Relaxed structures from a DFT study of these cases:
- interstitial B in CoAl (Pm-3m)
- a neutral Al vacancy in CoAl (Pm-3m)
- B trapped at a vacancy of Al in CoAl (Pm-3m)
- a neutral Co vacancy in CoAl (Pm-3m)
- B trapped at a vacancy of Co in CoAl (Pm-3m)
- B migration by the interstitial mechanism in CoAl (Pm-3m)

They can include metastable forms, forms that only their symmetry keeps from distorting, and reference structures, such as a clean host or a free molecule. Many lattices were held, and may come from another functional. Learned potentials proposed many of the starting structures, and made any amorphous part.

A supercell (54 Al, 1 B and 54 Co atoms), relaxed in r2SCAN:
109
Lattice="8.4637 0 8.4637 0 8.4637 8.4637 0 -8.4637 8.4637" pbc="T T T"
Co 0.015 0 2.847
Co 2.821 0.001 3.131
Al 1.383 -1.438 4.299
Al 1.383 1.439 4.299
Co 2.821 -2.831 5.666
Co 2.821 0 5.719
Co 5.653 0 5.666
Co 2.821 2.832 5.666
Al 1.41 -4.232 7.053
Al 1.409 -1.412 7.077
Al 4.234 -1.412 7.076
Al 1.409 1.413 7.077
Al 4.234 1.413 7.076
Al 1.41 4.233 7.053
Co 2.821 -2.83 8.471
Co 5.646 -2.824 8.468
Co 2.821 0 8.483
Co 5.651 0 8.471
Co 2.821 2.831 8.471
Al 1.334 -6.976 9.875
Al 1.416 -4.234 9.875
Al 4.226 -4.234 9.874
Al 1.409 -1.412 9.875
Al 4.233 -1.412 9.875
Al 7.056 -1.405 9.874
Al 1.408 1.413 9.875
Al 4.233 1.413 9.875
Al 7.056 1.406 9.874
Al 1.416 4.235 9.875
Al 4.226 4.235 9.874
Al 1.334 6.977 9.874
Co 2.821 -5.657 11.311
Co 5.651 -5.634 11.299
Co 2.821 -2.83 11.278
Co 5.645 -2.824 11.281
Co 8.455 -2.829 11.298
Co 2.821 0 11.267
Co 5.651 0 11.278
Co 2.821 2.831 11.278
Co 5.645 2.825 11.281
Co 8.455 2.83 11.298
Co 5.651 5.635 11.299
Co 2.821 5.658 11.311
Al 1.409 -4.232 12.696
Al 4.232 -4.232 12.696
Al 7.053 -4.231 12.696
Al 1.408 -1.412 12.673
Al 4.234 -1.412 12.672
Al 7.054 -1.411 12.696
Al 1.408 1.413 12.673
Al 4.234 1.413 12.672
Al 7.054 1.412 12.696
Al 1.409 4.233 12.696
Al 4.232 4.233 12.696
Al 7.053 4.232 12.696
Al 4.259 -7.025 12.763
Al 4.259 7.026 12.763
Co 2.821 0 14.03
Co 5.651 -5.634 14.12
Co 8.455 -5.634 14.093
Co 2.821 -2.832 14.083
Co 5.651 -2.829 14.093
Co 8.455 -2.829 14.12
Co 5.653 0 14.083
Co 8.453 0 14.13
Co 2.821 2.833 14.083
Co 5.651 2.83 14.093
Co 8.455 2.83 14.12
Co 5.651 5.635 14.12
Co 8.455 5.635 14.093
Al 7.054 -7.052 15.517
Al 4.232 -4.231 15.517
Al 7.053 -4.232 15.517
Al 1.383 -1.438 15.45
Al 4.259 -1.438 15.45
Al 7.052 -1.41 15.517
Al 1.383 1.439 15.45
Al 4.259 1.439 15.45
Al 7.052 1.411 15.517
Al 4.232 4.231 15.517
Al 7.053 4.232 15.517
Al 7.054 7.053 15.517
Co 2.821 0 16.618
Co 5.646 -5.639 16.932
Co 8.455 -5.634 16.914
Co 2.821 -2.805 16.902
Co 5.651 -2.829 16.914
Co 8.461 -2.824 16.932
Co 0.015 0 16.902
Co 5.627 0 16.902
Co 8.454 0 16.935
Co 2.821 2.806 16.902
Co 5.651 2.83 16.914
Co 8.461 2.825 16.932
Co 8.455 5.634 16.914
Al 7.053 -4.231 18.338
Al 4.308 -1.487 18.338
Al 7.05 -1.405 18.338
B 2.821 0 18.338
Al 7.05 1.406 18.338
Al 4.308 1.488 18.339
Al 7.053 4.232 18.338
Co 8.46 -2.824 19.745
Co 8.454 0 19.743
Co 8.46 2.824 19.745
Co 5.627 0 19.775
Al 7.052 -1.411 21.16
Al 7.052 1.412 21.16
Co 8.453 0 22.546

A supercell (53 Al and 54 Co atoms), relaxed in r2SCAN:
107
Lattice="8.4637 0 8.4637 0 8.4637 8.4637 0 -8.4637 8.4637" pbc="T T T"
Co 0.006 0.007 2.826
Co 2.816 0.005 2.825
Co 0.007 2.816 2.826
Al 1.41 -1.368 4.232
Co 0.002 -2.826 5.641
Co 0.007 0.004 5.64
Co 2.815 0.005 5.64
Co 0.007 2.816 5.639
Co 2.816 2.816 5.639
Al 1.411 -1.401 7.044
Al 4.221 -1.4 7.043
Al 1.411 1.411 7.01
Al 4.223 1.411 7.044
Al 1.411 4.222 7.043
Al 1.411 -4.231 7.054
Co 0.003 -5.645 8.46
Co 0.001 -2.822 8.464
Co 2.821 -2.821 8.465
Co 5.643 -2.821 8.464
Co 0.003 0.003 8.47
Co 2.82 0.003 8.469
Co 5.642 0.001 8.464
Co 0.003 2.819 8.469
Co 2.819 2.819 8.47
Co 5.643 2.821 8.464
Co 0.001 5.642 8.464
Co 2.821 5.643 8.464
Al 1.411 -7.052 9.919
Al 1.411 -4.241 9.885
Al 4.221 -4.243 9.886
Al 1.411 -1.411 9.874
Al 4.232 -1.411 9.875
Al 7.064 -1.4 9.886
Al 1.411 1.411 9.871
Al 4.233 1.411 9.875
Al 7.063 1.411 9.885
Al 1.411 4.233 9.874
Al 4.232 4.232 9.874
Al 1.411 7.063 9.885
Co 2.817 -5.649 11.29
Co 0.003 -2.816 11.288
Co 2.819 -2.817 11.288
Co 5.643 -2.821 11.287
Co 0.002 0.001 11.287
Co 2.82 0.001 11.287
Co 5.638 0.002 11.288
Co 0.001 2.82 11.287
Co 2.82 2.82 11.287
Co 5.638 2.82 11.288
Co 0.002 5.638 11.288
Co 2.819 5.638 11.288
Co 5.643 5.642 11.287
Al 4.188 -7.053 12.697
Al 1.412 -4.276 12.697
Al 4.221 -4.242 12.697
Al 7.053 -4.231 12.696
Al 1.411 -1.414 12.696
Al 4.233 -1.41 12.696
Al 7.065 -1.399 12.696
Al 1.411 1.411 12.696
Al 4.236 1.411 12.696
Al 7.096 1.412 12.697
Al 1.41 4.236 12.696
Al 4.232 4.233 12.696
Al 7.065 4.221 12.696
Al 4.221 7.064 12.696
Co 5.648 -5.644 14.105
Co 0.003 -2.817 14.104
Co 2.82 -2.815 14.104
Co 5.643 -2.821 14.106
Co 0.002 0.001 14.105
Co 2.82 0.002 14.106
Co 5.638 0.003 14.105
Co 0.002 2.82 14.106
Co 2.82 2.82 14.106
Co 5.638 2.819 14.104
Co 2.819 5.637 14.104
Co 5.643 5.643 14.106
Al 7.053 -7.053 15.518
Al 4.221 -4.242 15.507
Al 7.053 -4.231 15.518
Al 1.411 -1.411 15.518
Al 4.233 -1.411 15.518
Al 7.064 -1.4 15.507
Al 1.411 1.411 15.521
Al 4.233 1.411 15.518
Al 7.064 1.411 15.507
Al 4.232 4.232 15.518
Al 7.064 4.221 15.507
Al 7.053 7.053 15.518
Co 5.643 -2.821 16.928
Co 0.003 0.002 16.923
Co 2.819 0.003 16.923
Co 5.643 0.001 16.928
Co 2.819 2.819 16.923
Co 5.643 2.82 16.928
Al 7.064 -4.243 18.35
Al 4.221 -1.4 18.349
Al 7.053 -1.411 18.338
Al 4.223 1.411 18.349
Al 7.053 1.41 18.338
Al 7.053 4.232 18.339
Co 5.647 0.003 19.752
Co 5.647 2.819 19.752
Al 7.053 -1.411 21.16
Al 7.05 1.411 21.16
Co 5.647 0.002 22.568

A supercell (53 Al and 54 Co atoms), relaxed in r2SCAN:
107
Lattice="8.4637 0 8.4637 0 8.4637 8.4637 0 -8.4637 8.4637" pbc="T T T"
Co 0.002 -2.807 2.834
Co 0.011 0.014 2.77
Co 2.809 -0.003 2.832
Al 1.349 -1.297 4.292
Co 1.331 1.331 4.311
Co 0.002 -2.862 5.64
Co 2.808 -2.807 5.64
Co 2.872 0.012 5.631
Co 2.811 2.812 5.648
Co 0.014 2.872 5.631
Al 1.351 1.35 6.939
Al 1.375 -1.378 7.02
Al 1.409 -4.231 7.052
Al 4.228 -1.41 7.053
Al 4.231 1.413 7.053
Al 1.412 4.231 7.053
Co 0.001 -5.642 8.462
Co 2.817 -5.646 8.463
Co 2.816 -2.819 8.463
Co 5.64 -2.823 8.466
Co 0.002 0.004 8.506
Co 2.808 0.004 8.451
Co 5.64 0 8.466
Co 0.003 2.809 8.45
Co 2.811 2.812 8.457
Co 5.643 2.821 8.463
Co 2.82 5.644 8.463
Al 1.411 -7.051 9.901
Al 1.406 -4.235 9.879
Al 4.221 -4.242 9.885
Al 1.409 -1.408 9.874
Al 4.23 -1.408 9.876
Al 7.053 -1.41 9.878
Al 1.409 1.41 9.868
Al 4.231 1.41 9.875
Al 7.052 1.413 9.875
Al 1.409 4.232 9.875
Al 4.229 4.231 9.876
Al 1.411 7.054 9.877
Co 2.793 -5.671 11.311
Co 5.641 -5.646 11.289
Co 0.001 -2.819 11.285
Co 2.817 -2.821 11.289
Co 5.643 -2.82 11.29
Co 0.001 0.001 11.302
Co 2.821 0.002 11.284
Co 5.656 0.003 11.297
Co 0.001 2.822 11.284
Co 2.818 2.82 11.288
Co 5.649 2.812 11.295
Co 8.462 2.811 11.295
Co 5.643 5.644 11.286
Co 2.811 5.651 11.295
Al 4.204 -7.051 12.695
Al 1.412 -4.258 12.695
Al 4.227 -4.236 12.701
Al 7.054 -4.232 12.697
Al 1.407 -1.411 12.699
Al 4.231 -1.408 12.697
Al 7.084 -1.379 12.73
Al 1.408 1.408 12.698
Al 4.238 1.409 12.697
Al 1.408 4.239 12.697
Al 4.231 4.232 12.697
Al 7.054 4.231 12.694
Al 4.231 7.053 12.694
Al 7.165 1.353 12.755
Co 5.644 -5.642 14.106
Co 2.821 -2.818 14.106
Co 5.651 -2.812 14.108
Co 2.804 0.002 14.106
Co 5.601 0.004 14.104
Co 0.001 2.804 14.105
Co 2.821 2.822 14.106
Co 5.656 2.809 14.103
Co 5.64 5.64 14.107
Al 7.055 -7.055 15.516
Al 4.23 -4.233 15.515
Al 7.055 -4.231 15.515
Al 1.408 -1.409 15.516
Al 4.232 -1.408 15.515
Al 7.1 -1.363 15.47
Al 1.406 1.407 15.518
Al 4.231 1.41 15.515
Al 7.085 1.376 15.485
Al 4.23 4.231 15.515
Al 7.053 4.229 15.516
Al 7.053 7.053 15.517
Co 5.647 -2.815 16.923
Co 8.463 -2.812 16.918
Co 2.821 0.001 16.926
Co 5.651 -0.001 16.919
Co 5.643 2.816 16.926
Co 8.463 5.641 16.929
Al 7.055 -4.233 18.34
Al 4.23 -1.407 18.34
Al 7.055 -1.408 18.337
Al 4.227 1.407 18.343
Al 7.054 1.41 18.338
Al 7.055 4.231 18.34
Co 5.644 0.002 19.749
Al 7.054 -1.409 21.162
Al 7.052 1.408 21.163
Co 8.462 -2.809 22.572
Co 5.655 -0.001 22.572
Co 8.461 -0.002 22.571
Co 8.462 -0.002 25.378

A supercell (53 Al, 1 B and 54 Co atoms), relaxed in r2SCAN:
108
Lattice="8.4637 0 8.4637 0 8.4637 8.4637 0 -8.4637 8.4637" pbc="T T T"
Co 0.002 0.001 0.005
Co 0.002 -2.817 2.823
Co 0.069 0.067 2.89
Co 2.755 0.067 2.889
Co 0.068 2.754 2.889
Al 1.412 -1.424 4.233
B 1.402 1.399 4.237
Co 0 -5.642 5.645
Co 0.002 -2.817 5.642
Co 2.821 -2.818 5.642
Co 5.639 0.001 5.642
Co 0.069 0.067 5.575
Co 2.755 0.068 5.576
Co 0.068 2.754 5.576
Co 2.755 2.754 5.576
Co 0.002 5.639 5.642
Al 1.411 -1.399 7.042
Al 4.218 -1.396 7.039
Al 4.221 1.411 7.042
Al 1.412 4.22 7.042
Al 1.411 -4.229 7.056
Al 1.412 1.411 7.067
Co 0.002 -5.644 8.468
Co 2.82 -5.644 8.467
Co 0.001 -2.822 8.464
Co 2.822 -2.821 8.464
Co 5.643 -2.822 8.465
Co 0.002 0.001 8.461
Co 2.821 0.001 8.461
Co 5.643 0 8.464
Co 0.002 2.82 8.461
Co 2.82 2.819 8.461
Co 5.643 2.821 8.464
Co 0.001 5.642 8.464
Co 2.822 5.642 8.464
Al 1.412 -7.053 9.862
Al 1.412 -4.244 9.887
Al 4.217 -4.247 9.89
Al 1.411 -1.413 9.872
Al 4.235 -1.413 9.873
Al 7.069 -1.396 9.889
Al 1.411 1.41 9.877
Al 4.235 1.41 9.873
Al 7.066 1.411 9.887
Al 1.411 4.234 9.873
Al 4.235 4.234 9.872
Al 1.411 7.065 9.887
Co 5.64 -5.644 11.287
Co 0.002 -2.825 11.287
Co 2.821 -2.825 11.287
Co 5.643 -2.821 11.286
Co 0 -0.001 11.285
Co 2.823 -0.001 11.284
Co 5.648 0.001 11.287
Co 0 2.822 11.284
Co 2.823 2.822 11.284
Co 5.647 2.82 11.287
Co 2.821 5.646 11.287
Co 5.643 5.642 11.286
Co 2.756 -5.709 11.352
Al 4.245 -7.054 12.696
Al 1.411 -4.219 12.696
Al 4.221 -4.244 12.696
Al 7.052 -4.23 12.696
Al 1.411 -1.409 12.696
Al 4.235 -1.412 12.696
Al 7.066 -1.399 12.696
Al 1.412 1.411 12.696
Al 4.231 1.41 12.696
Al 7.041 1.411 12.696
Al 1.411 4.23 12.696
Al 4.235 4.234 12.696
Al 7.066 4.22 12.696
Al 4.221 7.065 12.696
Co 5.64 -5.644 14.105
Co 2.821 -2.825 14.105
Co 5.643 -2.821 14.107
Co 0 -0.001 14.108
Co 2.823 -0.001 14.108
Co 5.648 0.001 14.105
Co 2.823 2.822 14.108
Co 5.647 2.82 14.105
Co 5.643 5.642 14.107
Al 7.051 -7.053 15.52
Al 4.217 -4.247 15.503
Al 7.051 -4.23 15.52
Al 1.411 -1.413 15.52
Al 4.235 -1.413 15.52
Al 7.068 -1.396 15.504
Al 1.411 1.41 15.516
Al 4.235 1.41 15.52
Al 7.066 1.411 15.506
Al 4.235 4.234 15.521
Al 7.069 4.217 15.503
Al 7.052 7.051 15.521
Co 5.643 -2.822 16.928
Co 2.821 0.001 16.932
Co 5.643 0 16.928
Co 5.643 2.821 16.928
Al 7.051 -1.413 18.336
Al 7.051 1.41 18.336
Al 7.051 4.234 18.336
Al 7.069 -4.247 18.353
Al 4.218 -1.396 18.353
Al 4.221 1.411 18.351
Co 5.64 0.001 19.751
Al 7.051 -1.413 21.16
Al 7.056 1.41 21.16

A supercell (54 Al and 53 Co atoms), relaxed in r2SCAN:
107
Lattice="8.4637 0 8.4637 0 8.4637 8.4637 0 -8.4637 8.4637" pbc="T T T"
Co 0 -2.812 2.812
Co 2.812 0.001 2.811
Co 0 2.812 2.812
Co -0.001 0.001 2.872
Al 1.409 -1.409 4.23
Al 1.409 1.41 4.231
Co 0 -2.821 5.642
Co 2.82 -2.82 5.644
Co 2.821 0.001 5.642
Co 0 2.822 5.642
Co 2.82 2.821 5.644
Co 0 -5.651 5.651
Co 0 0.001 5.66
Co 5.652 0.001 5.652
Co 0 5.652 5.652
Al 1.409 -4.232 7.054
Al 1.408 -1.407 7.055
Al 4.232 -1.409 7.054
Al 1.408 1.408 7.056
Al 4.232 1.41 7.054
Al 1.409 4.233 7.054
Co 2.812 -5.652 8.464
Co 0 -5.591 8.463
Co 0 -2.803 8.464
Co 2.822 -2.822 8.464
Co 5.652 -2.811 8.464
Co 0 0.001 8.464
Co 2.804 0 8.464
Co 5.591 0 8.463
Co 0 2.804 8.464
Co 2.822 2.823 8.464
Co 5.652 2.812 8.463
Co 0 5.592 8.464
Co 2.812 5.652 8.464
Al 1.364 -7.099 9.828
Al 7.099 -1.365 9.829
Al 7.097 1.367 9.829
Al 1.366 7.098 9.83
Al 1.409 -4.232 9.873
Al 4.232 -4.231 9.872
Al 1.408 -1.407 9.872
Al 4.233 -1.409 9.873
Al 1.408 1.409 9.872
Al 4.232 1.41 9.873
Al 1.409 4.233 9.873
Al 4.232 4.232 9.872
Co 2.816 -5.647 11.28
Co 0 -2.821 11.285
Co 2.82 -2.82 11.283
Co 5.648 -2.815 11.28
Co 0 0 11.268
Co 2.821 0 11.286
Co 5.652 0 11.275
Co 0 2.822 11.285
Co 2.82 2.82 11.284
Co 5.648 2.816 11.28
Co 2.816 5.648 11.28
Al 4.232 -7.056 12.695
Al 1.408 -4.231 12.695
Al 4.232 -4.231 12.695
Al 7.056 -4.231 12.695
Al 1.41 -1.409 12.697
Al 4.232 -1.407 12.695
Al 7.054 -1.409 12.694
Al 1.409 1.41 12.697
Al 4.232 1.408 12.696
Al 7.054 1.41 12.695
Al 1.408 4.232 12.695
Al 4.232 4.232 12.695
Al 7.056 4.232 12.695
Al 4.232 7.057 12.695
Co 5.648 -5.647 14.111
Co 2.816 -2.816 14.111
Co 5.644 -2.82 14.107
Co 0 0.001 14.053
Co 2.812 0 14.116
Co 5.642 0 14.105
Co 2.816 2.817 14.111
Co 5.644 2.821 14.108
Co 5.648 5.648 14.112
Al 4.232 -4.231 15.519
Al 7.054 -4.232 15.518
Al 4.232 -1.409 15.518
Al 7.056 -1.407 15.519
Al 4.231 1.409 15.518
Al 7.056 1.408 15.519
Al 4.232 4.232 15.519
Al 7.055 4.233 15.518
Al 7.099 -7.098 15.562
Al 1.366 -1.365 15.563
Al 1.367 1.367 15.561
Al 7.098 7.099 15.562
Co 5.642 -2.822 16.927
Co 2.872 0 16.927
Co 5.661 0 16.927
Co 5.641 2.823 16.927
Al 7.055 -4.232 18.337
Al 4.231 -1.409 18.337
Al 7.056 -1.407 18.336
Al 4.231 1.41 18.337
Al 7.056 1.408 18.336
Al 7.055 4.233 18.337
Co 5.644 -2.82 19.747
Co 5.642 0.001 19.749
Co 5.644 2.82 19.747
Al 7.054 -1.409 21.16
Al 7.054 1.41 21.16

A supercell (54 Al, 1 B and 53 Co atoms), relaxed in r2SCAN:
108
Lattice="8.4637 0 8.4637 0 8.4637 8.4637 0 -8.4637 8.4637" pbc="T T T"
Co 0 -2.812 2.813
Co 2.812 0 2.813
Co 0.001 2.81 2.81
Co 0.002 -0.002 2.85
Al 1.411 -1.411 4.233
Al 1.411 1.411 4.232
Co 0 -2.821 5.642
Co 2.822 -2.821 5.642
Co 2.821 0.001 5.642
Co 0.001 2.821 5.642
Co 2.822 2.821 5.643
Co 0 -5.652 5.651
Co 0 0.001 5.656
Al 1.411 -4.231 7.053
Al 1.41 -1.408 7.055
Al 4.231 -1.411 7.052
Al 1.41 1.41 7.055
Al 4.233 1.41 7.053
Al 1.411 4.233 7.052
Co 2.812 -5.652 8.464
Co 0.002 -5.613 8.461
Co 0 -2.806 8.464
Co 2.822 -2.822 8.463
Co 5.652 -2.811 8.463
Co 0 0.002 8.464
Co 2.809 0.001 8.463
Co 5.614 -0.003 8.461
Co 0 2.815 8.463
Co 2.822 2.822 8.463
Co 5.655 2.809 8.463
Co 0.002 5.63 8.461
Co 2.814 5.65 8.464
Al 7.082 1.383 9.845
Al 1.387 -7.076 9.851
Al 1.411 -4.231 9.873
Al 4.232 -4.232 9.871
Al 1.41 -1.408 9.872
Al 4.232 -1.411 9.873
Al 7.073 -1.389 9.855
Al 1.41 1.41 9.872
Al 4.234 1.41 9.873
Al 1.411 4.234 9.874
Al 4.234 4.23 9.872
Al 1.395 7.069 9.861
Co 2.82 -5.644 11.283
Co 0 -2.821 11.284
Co 2.821 -2.821 11.284
Co 5.644 -2.82 11.284
Co 0 0.001 11.275
Co 2.821 0 11.284
Co 5.654 0 11.274
Co 0 2.822 11.284
Co 2.821 2.82 11.284
Co 5.647 2.818 11.281
Co 2.822 5.642 11.285
Al 4.232 -7.056 12.695
Al 1.409 -4.233 12.694
Al 4.234 -4.233 12.694
Al 7.056 -4.232 12.695
Al 1.412 -1.411 12.694
Al 4.234 -1.408 12.694
Al 7.053 -1.411 12.696
Al 1.411 1.411 12.696
Al 4.234 1.408 12.694
Al 7.054 1.41 12.695
Al 1.409 4.232 12.695
Al 4.233 4.23 12.694
Al 7.056 4.23 12.694
Al 4.232 7.056 12.695
Co 5.653 -8.463 14.115
Co 5.645 -5.644 14.107
Co 0 -2.814 14.112
Co 2.824 -2.823 14.104
Co 5.644 -2.821 14.106
Co 0.002 -0.002 14.082
Co 2.814 0 14.113
Co 5.643 0 14.106
Co 2.821 2.82 14.106
Co 5.644 2.821 14.107
Co 5.643 5.642 14.105
Al 7.077 -7.076 15.54
Al 4.234 -4.233 15.519
Al 7.054 -4.231 15.517
Al 1.401 -1.4 15.527
Al 4.233 -1.411 15.516
Al 7.054 -1.408 15.519
Al 1.392 1.394 15.535
Al 4.231 1.41 15.517
Al 7.054 1.41 15.519
Al 4.232 4.232 15.519
Al 7.054 4.234 15.517
Al 7.068 7.07 15.532
Co 5.643 -2.822 16.927
B 0.03 -0.037 16.907
Co 2.837 -0.003 16.925
Co 5.652 0.001 16.927
Co 5.642 2.822 16.927
Al 7.054 -4.232 18.336
Al 4.231 -1.41 18.337
Al 7.054 -1.408 18.336
Al 4.23 1.41 18.336
Al 7.054 1.41 18.336
Al 7.054 4.235 18.337
Co 5.644 -2.821 19.747
Co 5.643 0 19.748
Co 5.644 2.82 19.747
Al 7.053 -1.411 21.159
Al 7.054 1.411 21.16
